Relaxed structures from a DFT study of SiMe2(NMe2)2 adsorbed on Si0.5Ge0.5(100), with OH on each dimer's Si and H on its Ge, on alternate sides of the row

They can include metastable forms and reference structures, such as a clean host or a free molecule. Learned potentials proposed many of the starting structures, and made any amorphous part.

A slab (C6Ge28H42N2O4Si29), relaxed in r2SCAN+rVV10 with the first 32 atoms held:
111
Lattice="11.0667 0 0 0 11.0667 0 0 0 32" pbc="T T F"
H 3.598 0.842 5.015
H 9.121 0.841 5.006
H 4.704 1.916 5.021
H 10.257 1.954 5.036
H 0.807 3.582 5.037
H 6.372 3.599 5.017
H 1.93 4.685 5.029
H 7.483 4.721 5.046
H 9.133 6.326 5.044
H 3.584 6.371 5
H 4.724 7.489 5.036
H 10.237 7.505 5.044
H 0.831 9.102 5.049
H 6.342 9.119 5.042
H 1.928 10.234 5.017
H 7.467 10.225 5.018
Ge 2.767 0 5.959
Ge 8.3 0 5.959
Si 0 2.767 5.959
Ge 5.533 2.767 5.959
Ge 2.767 5.533 5.959
Si 8.3 5.533 5.959
Si 0 8.3 5.959
Si 5.533 8.3 5.959
Si 1.383 1.383 7.343
Ge 6.917 1.383 7.343
Si 4.15 4.15 7.343
Ge 9.683 4.15 7.343
Si 1.383 6.917 7.343
Si 6.917 6.917 7.343
Ge 4.15 9.683 7.343
Ge 9.683 9.683 7.343
Si 2.724 2.808 8.675
Si 0.051 5.516 8.699
Ge 5.538 5.528 8.724
Ge 2.755 8.273 8.74
Si 8.257 8.306 8.688
Si 5.547 11.053 8.714
Ge -0.001 0.043 8.763
Ge 8.331 2.738 8.787
Ge 4.121 1.393 9.992
Ge 9.668 6.904 9.983
Si 1.365 4.132 10.129
Si 6.936 4.156 10.069
Si 1.399 9.695 10.057
Si 9.712 1.396 10.227
Ge 4.162 6.914 10.218
Ge 6.904 9.674 10.163
Ge 5.532 2.779 11.394
Si 8.295 5.539 11.352
Ge 11.05 8.326 11.373
Si 2.777 11.049 11.352
Si 0.03 2.771 11.566
Ge 2.729 5.487 11.614
Si 5.54 8.307 11.624
Ge 8.332 11.064 11.638
Si 1.443 1.283 12.79
Si 6.992 6.842 12.81
Si 4.091 9.765 12.839
Ge 9.645 4.24 12.861
Ge 1.291 6.98 12.932
Si 9.761 9.608 12.919
Ge 6.83 1.432 12.962
Ge 4.228 4.103 12.979
Si 4.979 0.455 14.136
Ge 3.236 2.174 14.117
Si 6.075 5.129 14.145
Ge 8.78 7.775 14.118
Ge 2.256 8.888 14.112
Si 0.486 10.606 14.068
Ge 7.773 3.34 14.16
Si 10.528 6.056 14.159
H 8.34 8.147 15.544
H 2.75 2.47 15.555
H 8.201 2.992 15.601
O 5.764 5.766 15.61
H 2.639 8.554 15.566
O 0.024 11.066 15.598
O 5.263 0.075 15.733
O 10.857 5.661 15.735
H 5.875 10.417 15.894
H 0.715 5.53 15.968
H 0.632 0.582 16.06
H 3.144 5.771 16.317
H 5.641 5.211 16.456
H 5.961 2.7 16.924
H 4.528 7.633 16.86
H 4.234 2.955 17.166
H 2.351 4.435 17.17
C 2.771 5.437 17.29
C 5.214 3.089 17.623
H 1.973 6.111 17.614
H 5.99 8.166 17.685
C 4.909 7.999 17.812
H 7.554 4.3 17.851
N 5.463 4.504 17.902
H 4.439 8.967 18.025
H 5.259 2.473 18.532
C 6.779 4.699 18.511
Si 4.125 5.451 18.577
H 6.969 5.763 18.651
N 4.64 7.053 18.882
H 6.868 4.192 19.483
H 3.107 3.68 19.945
H 6.231 7.659 20.147
C 3.54 4.66 20.162
C 5.14 7.514 20.16
H 4.688 8.477 20.426
H 2.77 5.259 20.653
H 4.351 4.502 20.876
H 4.905 6.804 20.952

A slab (C6Ge28H42N2O4Si29), relaxed in r2SCAN+rVV10 with the first 32 atoms held:
111
Lattice="11.0667 0 0 0 11.0667 0 0 0 32" pbc="T T F"
H 3.598 0.842 5.015
H 9.121 0.841 5.006
H 4.704 1.916 5.021
H 10.257 1.954 5.036
H 0.807 3.582 5.037
H 6.372 3.599 5.017
H 1.93 4.685 5.029
H 7.483 4.721 5.046
H 9.133 6.326 5.044
H 3.584 6.371 5
H 4.724 7.489 5.036
H 10.237 7.505 5.044
H 0.831 9.102 5.049
H 6.342 9.119 5.042
H 1.928 10.234 5.017
H 7.467 10.225 5.018
Ge 2.767 0 5.959
Ge 8.3 0 5.959
Si 0 2.767 5.959
Ge 5.533 2.767 5.959
Ge 2.767 5.533 5.959
Si 8.3 5.533 5.959
Si 0 8.3 5.959
Si 5.533 8.3 5.959
Si 1.383 1.383 7.343
Ge 6.917 1.383 7.343
Si 4.15 4.15 7.343
Ge 9.683 4.15 7.343
Si 1.383 6.917 7.343
Si 6.917 6.917 7.343
Ge 4.15 9.683 7.343
Ge 9.683 9.683 7.343
Si 2.721 2.813 8.673
Si 0.047 5.518 8.704
Ge 5.531 5.531 8.718
Ge 2.753 8.277 8.744
Si 8.26 8.306 8.688
Si 5.546 11.052 8.715
Ge 0.003 0.036 8.763
Ge 8.333 2.737 8.786
Ge 4.112 1.394 9.985
Ge 9.665 6.907 9.994
Si 1.365 4.134 10.133
Si 6.929 4.16 10.055
Si 1.394 9.688 10.071
Si 9.719 1.392 10.222
Ge 4.16 6.914 10.219
Ge 6.908 9.672 10.162
Si 8.272 5.541 11.348
Ge 5.532 2.78 11.374
Ge 11.058 8.309 11.401
Si 2.766 11.063 11.355
Si 0.032 2.767 11.565
Ge 2.72 5.498 11.622
Si 5.541 8.306 11.621
Ge 8.344 11.06 11.631
Si 1.444 1.295 12.817
Ge 9.632 4.238 12.826
Si 6.984 6.846 12.831
Si 4.091 9.771 12.812
Ge 6.837 1.437 12.931
Si 9.764 9.608 12.928
Ge 4.213 4.086 12.955
Ge 1.287 6.96 12.984
Si 5.011 0.431 14.103
Ge 3.268 2.164 14.129
Ge 7.775 3.34 14.143
Si 6.046 5.096 14.117
Ge 8.801 7.764 14.121
Ge 2.277 8.899 14.102
Si 0.493 10.601 14.081
Si 10.511 5.993 14.185
H 2.733 8.627 15.545
H 2.844 2.493 15.577
H 8.177 2.994 15.592
O 5.587 5.558 15.65
H 8.348 8.128 15.551
O 0.045 11.02 15.627
O 5.386 10.95 15.629
O 10.721 5.38 15.67
H 0.556 0.657 16.04
H 6.113 6.26 16.044
H 6.014 0.419 16.121
H 2.617 6.336 16.202
H 0.245 5.725 16.438
H 0.497 2.688 16.543
H 0.91 8.057 16.848
H 2.684 4.832 17.123
C 2.489 5.903 17.198
H 10.139 3.356 17.311
C 11.039 2.776 17.509
N 1.124 6.131 17.682
H 10.736 1.774 17.839
C 0.826 7.558 17.818
H 3.243 6.354 17.857
H 2.615 2.465 17.955
H 9.308 5.462 18.182
H 10.873 7.698 18.176
N 0.802 3.414 18.512
H 1.516 8.061 18.509
C 1.976 2.632 18.836
Si 0.558 5.047 18.966
H 1.689 1.646 19.222
C 9.803 5.394 19.153
H 2.578 3.127 19.597
H 9.327 4.593 19.722
H 9.622 6.329 19.686
H 2.584 5.345 20.394
C 1.503 5.406 20.534
H 1.278 6.42 20.873
H 1.229 4.72 21.338

A slab (C6Ge28H42N2O4Si29), relaxed in r2SCAN+rVV10 with the first 32 atoms held:
111
Lattice="11.0667 0 0 0 11.0667 0 0 0 32" pbc="T T F"
H 3.598 0.842 5.015
H 9.121 0.841 5.006
H 4.704 1.916 5.021
H 10.257 1.954 5.036
H 0.807 3.582 5.037
H 6.372 3.599 5.017
H 1.93 4.685 5.029
H 7.483 4.721 5.046
H 9.133 6.326 5.044
H 3.584 6.371 5
H 4.724 7.489 5.036
H 10.237 7.505 5.044
H 0.831 9.102 5.049
H 6.342 9.119 5.042
H 1.928 10.234 5.017
H 7.467 10.225 5.018
Ge 2.767 0 5.959
Ge 8.3 0 5.959
Si 0 2.767 5.959
Ge 5.533 2.767 5.959
Ge 2.767 5.533 5.959
Si 8.3 5.533 5.959
Si 0 8.3 5.959
Si 5.533 8.3 5.959
Si 1.383 1.383 7.343
Ge 6.917 1.383 7.343
Si 4.15 4.15 7.343
Ge 9.683 4.15 7.343
Si 1.383 6.917 7.343
Si 6.917 6.917 7.343
Ge 4.15 9.683 7.343
Ge 9.683 9.683 7.343
Si 2.72 2.808 8.675
Si 0.046 5.514 8.703
Ge 5.541 5.529 8.722
Ge 2.756 8.277 8.74
Si 8.257 8.303 8.688
Si 5.545 11.05 8.715
Ge 0.001 0.045 8.76
Ge 8.336 2.739 8.786
Ge 4.111 1.385 9.989
Ge 9.659 6.899 9.99
Si 1.36 4.127 10.133
Si 6.945 4.162 10.067
Si 1.399 9.701 10.055
Si 9.722 1.402 10.227
Ge 4.165 6.914 10.214
Ge 6.904 9.669 10.164
Ge 5.533 2.778 11.364
Si 8.291 5.536 11.379
Ge 11.055 8.324 11.358
Si 2.765 11.054 11.368
Si 0.031 2.77 11.588
Ge 2.723 5.493 11.602
Si 5.539 8.3 11.629
Ge 8.344 11.062 11.621
Si 1.445 1.287 12.832
Si 6.981 6.84 12.845
Si 4.084 9.755 12.835
Ge 6.833 1.43 12.92
Ge 4.214 4.084 12.941
Ge 9.66 4.254 12.894
Ge 1.283 6.98 12.917
Si 9.768 9.605 12.898
Si 5.013 0.427 14.103
Ge 3.276 2.163 14.125
Ge 7.774 3.32 14.149
Si 6.056 5.071 14.124
Ge 8.792 7.785 14.112
Ge 2.257 8.872 14.113
Si 0.48 10.585 14.08
Si 10.56 6.072 14.202
H 8.334 8.208 15.519
H 2.886 2.494 15.578
H 8.149 2.952 15.6
H 2.656 8.522 15.561
O 5.392 10.953 15.629
O 11.043 10.987 15.612
O 5.718 5.457 15.709
O 0.006 5.722 15.704
H 5.055 6.141 15.842
H 5.989 0.444 16.135
H 0.512 0.566 16.083
H 0.035 2.728 16.134
H 10.491 5.756 16.542
H 7.971 6.103 16.83
H 1.196 3.762 16.948
C 0.535 2.91 17.097
H 1.165 2.038 17.339
H 9.158 1.837 17.446
H 8.238 4.468 17.434
H 9.461 7.893 17.534
C 8.329 5.526 17.686
N 9.726 5.855 17.978
N 10.648 3.156 18.158
H 1.655 5.718 18.268
C 9.867 7.269 18.334
C 9.739 2.048 18.355
H 7.664 5.743 18.533
H 10.918 7.525 18.456
H 10.289 1.129 18.605
Si 10.584 4.663 18.968
H 9.043 2.253 19.167
C 1.236 5.343 19.205
H 9.331 7.521 19.26
H 1.9 4.563 19.583
H 1.247 6.165 19.924
H 8.643 4.158 20.459
C 9.686 4.453 20.591
H 9.685 5.399 21.138
H 10.168 3.705 21.223

A slab (C6Ge28H42N2O4Si29), relaxed in r2SCAN+rVV10 with the first 32 atoms held:
111
Lattice="11.0667 0 0 0 11.0667 0 0 0 32" pbc="T T F"
H 3.598 0.842 5.015
H 9.121 0.841 5.006
H 4.704 1.916 5.021
H 10.257 1.954 5.036
H 0.807 3.582 5.037
H 6.372 3.599 5.017
H 1.93 4.685 5.029
H 7.483 4.721 5.046
H 9.133 6.326 5.044
H 3.584 6.371 5
H 4.724 7.489 5.036
H 10.237 7.505 5.044
H 0.831 9.102 5.049
H 6.342 9.119 5.042
H 1.928 10.234 5.017
H 7.467 10.225 5.018
Ge 2.767 0 5.959
Ge 8.3 0 5.959
Si 0 2.767 5.959
Ge 5.533 2.767 5.959
Ge 2.767 5.533 5.959
Si 8.3 5.533 5.959
Si 0 8.3 5.959
Si 5.533 8.3 5.959
Si 1.383 1.383 7.343
Ge 6.917 1.383 7.343
Si 4.15 4.15 7.343
Ge 9.683 4.15 7.343
Si 1.383 6.917 7.343
Si 6.917 6.917 7.343
Ge 4.15 9.683 7.343
Ge 9.683 9.683 7.343
Si 2.727 2.808 8.675
Si 0.048 5.517 8.704
Ge 5.541 5.522 8.722
Ge 2.756 8.273 8.741
Si 8.257 8.308 8.688
Si 5.547 11.053 8.716
Ge 11.062 0.043 8.757
Ge 8.333 2.737 8.789
Ge 4.122 1.394 9.994
Ge 9.661 6.907 9.988
Si 1.392 9.698 10.048
Si 1.369 4.131 10.13
Si 6.933 4.147 10.075
Si 9.715 1.393 10.228
Ge 4.17 6.91 10.212
Ge 6.91 9.676 10.168
Si 2.762 11.056 11.342
Ge 5.541 2.764 11.408
Si 8.282 5.54 11.357
Ge 11.052 8.33 11.371
Ge 8.336 0.002 11.648
Si 0.039 2.761 11.566
Ge 2.739 5.486 11.609
Si 5.54 8.306 11.62
Si 1.458 1.292 12.809
Ge 9.641 4.227 12.841
Si 6.983 6.845 12.832
Si 4.084 9.771 12.8
Ge 1.304 6.982 12.915
Si 9.773 9.616 12.925
Ge 6.83 1.416 12.992
Ge 4.214 4.081 12.977
Ge 3.268 2.151 14.147
Si 6.049 5.105 14.134
Si 10.554 6.021 14.12
Ge 8.817 7.756 14.097
Ge 2.276 8.884 14.101
Si 0.506 10.603 14.076
Si 4.99 0.391 14.156
Ge 7.778 3.349 14.156
H 8.402 8.087 15.543
H 2.678 8.533 15.548
H 2.804 2.482 15.584
H 8.229 3.059 15.599
O 5.226 10.811 15.626
O 0.063 11.058 15.618
O 10.915 5.508 15.659
O 5.609 5.561 15.67
H 0.63 0.653 16.025
H 8.296 0.66 16.133
H 0.512 6.021 16.126
H 6.075 6.312 16.053
H 5.885 0.009 16.367
H 8.341 10.059 16.702
H 5.756 8.591 16.753
C 8.19 0.025 17.018
H 6.747 2.255 17.203
H 7.234 8.011 17.542
N 6.86 0.193 17.611
H 3.781 9.789 17.557
H 8.993 0.294 17.716
C 6.233 8.412 17.721
C 6.642 1.571 18.051
H 3.246 0.278 18.187
H 5.659 7.658 18.265
H 5.633 1.678 18.451
C 3.58 10.337 18.477
Si 6.311 9.987 18.718
H 7.362 1.882 18.82
H 2.748 9.848 19
N 4.758 10.383 19.323
H 8.482 9.481 19.747
C 7.521 9.833 20.131
H 4.233 1.075 20.388
C 4.525 0.029 20.561
H 7.704 10.785 20.635
H 7.18 9.115 20.879
H 3.716 10.623 21.132
H 5.418 0.028 21.186

A slab (Ge28H24O4Si28), relaxed in r2SCAN+rVV10 with the first 32 atoms held:
84
Lattice="11.0667 0 0 0 11.0667 0 0 0 28" pbc="T T F"
H 3.598 0.842 5.015
H 9.121 0.841 5.006
H 4.704 1.916 5.021
H 10.257 1.954 5.036
H 0.807 3.582 5.037
H 6.372 3.599 5.017
H 1.93 4.685 5.029
H 7.483 4.721 5.046
H 9.133 6.326 5.044
H 3.584 6.371 5
H 4.724 7.489 5.036
H 10.237 7.505 5.044
H 0.831 9.102 5.049
H 6.342 9.119 5.042
H 1.928 10.234 5.017
H 7.467 10.225 5.018
Ge 2.767 0 5.959
Ge 8.3 0 5.959
Si 0 2.767 5.959
Ge 5.533 2.767 5.959
Ge 2.767 5.533 5.959
Si 8.3 5.533 5.959
Si 0 8.3 5.959
Si 5.533 8.3 5.959
Si 1.383 1.383 7.343
Ge 6.917 1.383 7.343
Si 4.15 4.15 7.343
Ge 9.683 4.15 7.343
Si 1.383 6.917 7.343
Si 6.917 6.917 7.343
Ge 4.15 9.683 7.343
Ge 9.683 9.683 7.343
Si 2.723 2.809 8.674
Si 0.047 5.517 8.702
Ge 5.537 5.529 8.722
Ge 2.755 8.276 8.741
Si 8.257 8.305 8.688
Si 5.547 11.05 8.714
Ge 0 0.042 8.761
Ge 8.333 2.739 8.787
Ge 4.116 1.389 9.988
Ge 9.662 6.904 9.99
Si 1.364 4.131 10.129
Si 6.936 4.159 10.065
Si 1.398 9.697 10.059
Si 9.716 1.396 10.226
Ge 4.164 6.915 10.218
Ge 6.905 9.67 10.165
Ge 5.538 2.772 11.378
Si 8.283 5.541 11.363
Ge 11.054 8.323 11.374
Si 2.772 11.055 11.359
Si 0.034 2.768 11.569
Ge 2.725 5.492 11.609
Si 5.537 8.307 11.63
Ge 8.337 11.062 11.632
Si 1.446 1.288 12.81
Si 6.987 6.849 12.839
Si 4.087 9.767 12.838
Ge 6.832 1.426 12.948
Ge 9.643 4.237 12.857
Ge 1.29 6.978 12.938
Si 9.769 9.612 12.914
Ge 4.225 4.093 12.951
Si 4.984 0.456 14.13
Ge 3.251 2.18 14.125
Si 6.07 5.096 14.124
Ge 8.788 7.791 14.126
Ge 2.264 8.881 14.118
Si 0.493 10.597 14.079
Ge 7.777 3.324 14.154
Si 10.514 6.06 14.156
H 2.821 2.51 15.572
H 8.179 2.992 15.602
O 5.728 5.672 15.642
H 8.361 8.161 15.554
H 2.663 8.546 15.566
O 0.006 11.031 15.605
O 5.267 0.094 15.724
O 10.8 5.7 15.748
H 0.369 5.004 15.932
H 5.874 10.44 15.912
H 0.679 0.332 16.185
H 5.485 5.027 16.31
